Relaxed surfaces of PBi2ITe (R3m)

Miller indices refer to the conventional cell with roughly a = 4.2 Å, c = 30.8 Å. A slab's termination, or an adsorbate's site, needn't be the most stable one. Unless it was free, the lattice is the bulk crystal's, which may come from another functional.

A (0001) slab (2 Bi, 1 I, 1 P and 1 Te atoms), relaxed in r2SCAN+rVV10 with the first 2 atoms held:
5
Lattice="4.2247 0 0 -2.1124 3.6587 0 0 0 21.7242" pbc="T T F"
P 0 2.439 10.881
Bi 0 0 12.3
Te 0 0 7.256
Bi 2.112 1.22 9.007
I 2.112 1.22 14.457

A (11-20) slab (12 Bi, 6 I, 6 P and 6 Te atoms), relaxed in r2SCAN+rVV10:
30
Lattice="7.3174 0 0 2.4391 10.4652 0 0 0 25.0218" pbc="T T F"
I 2.146 3.442 7.003
Te 7.455 7.06 6.983
P 7.255 0.019 7.345
Bi 5.04 1.441 7.347
Bi 5.119 8.665 7.329
Bi 1.234 1.505 9.117
I 5.861 3.642 9.116
Bi 8.693 8.656 9.09
P 3.593 0.024 9.156
Te 3.743 6.889 9.185
P 7.243 0.004 11.525
Te 7.295 6.789 11.46
Bi 4.903 1.411 11.614
I 2.299 3.653 11.585
Bi 4.966 8.53 11.601
Bi 1.244 1.411 13.407
I 5.958 3.653 13.437
Bi 8.625 8.53 13.421
P 3.585 0.004 13.496
Te 3.636 6.789 13.562
Te 7.402 6.889 15.837
P 7.251 0.024 15.865
Bi 4.893 1.505 15.905
I 2.202 3.642 15.905
Bi 5.035 8.656 15.931
P 3.597 0.019 17.676
Bi 1.382 1.441 17.674
Bi 8.778 8.665 17.692
I 5.805 3.442 18.019
Te 3.796 7.06 18.039

A (0 1 -1 11) slab (12 Bi, 6 I, 6 P and 6 Te atoms), relaxed in r2SCAN+rVV10 with the first 12 atoms held:
30
Lattice="4.2247 0 0 2.1124 17.0144 0 0 0 28.439" pbc="T T F"
Te 2.112 15.458 11.731
I 2.112 9.642 12.207
Bi 2.112 0.493 12.376
P 4.225 2.612 13.109
Bi 2.112 4.446 13.478
Te 4.225 12.573 13.981
I 4.225 6.758 14.458
Bi 2.112 14.623 14.626
P 4.225 16.742 15.36
Bi 4.225 1.561 15.728
Te 2.112 9.688 16.232
I 2.112 3.873 16.708
Te 4.224 4.294 7.245
Bi 2.111 6.255 8.066
P 4.226 8.394 8.721
Bi 2.113 10.165 9.292
Te 2.113 1.29 9.397
I 4.227 12.556 9.494
Bi 4.226 3.232 10.133
P 2.113 5.516 10.686
Bi 4.225 7.267 11.184
Bi 4.222 11.66 17.055
P 2.115 13.9 17.645
Bi 4.225 15.675 18.115
Te 4.228 6.668 18.665
I 4.227 1.114 18.849
Bi 2.116 8.612 19.018
P 4.224 11.01 19.713
Bi 2.112 12.692 20.124
I 4.225 15.244 21.153

A (01-18) slab (12 Bi, 6 I, 6 P and 6 Te atoms), relaxed in r2SCAN+rVV10 with the first 10 atoms held:
30
Lattice="4.2247 0 0 0 14.3077 0 0 0 29.226" pbc="T T F"
Te 0 0.02 12.582
Bi 2.112 2.146 12.897
P 0 4.353 13.288
Bi 2.112 6.223 13.363
I 0 8.66 13.968
Te 2.112 11.833 15.258
Bi 0 13.959 15.573
P 2.112 1.859 15.964
Bi 0 3.728 16.039
I 2.112 6.165 16.644
Te 0 5.193 7.262
Bi 2.112 7.245 7.768
P 0 9.497 8.07
I 0 13.758 8.282
Bi 2.112 11.317 8.363
Te 2.112 2.518 9.822
Bi 0 4.541 10.283
P 2.112 6.957 10.469
Bi 0 8.767 10.679
I 2.112 11.336 11.326
Te 0 9.327 18.027
Bi 2.112 11.408 18.473
P 0 13.732 18.663
Bi 2.112 1.245 18.846
I 0 3.781 19.18
Te 2.112 6.757 20.808
Bi 0 8.734 20.936
P 2.112 11.238 21.186
Bi 0 12.967 21.311
I 2.112 1.344 21.917
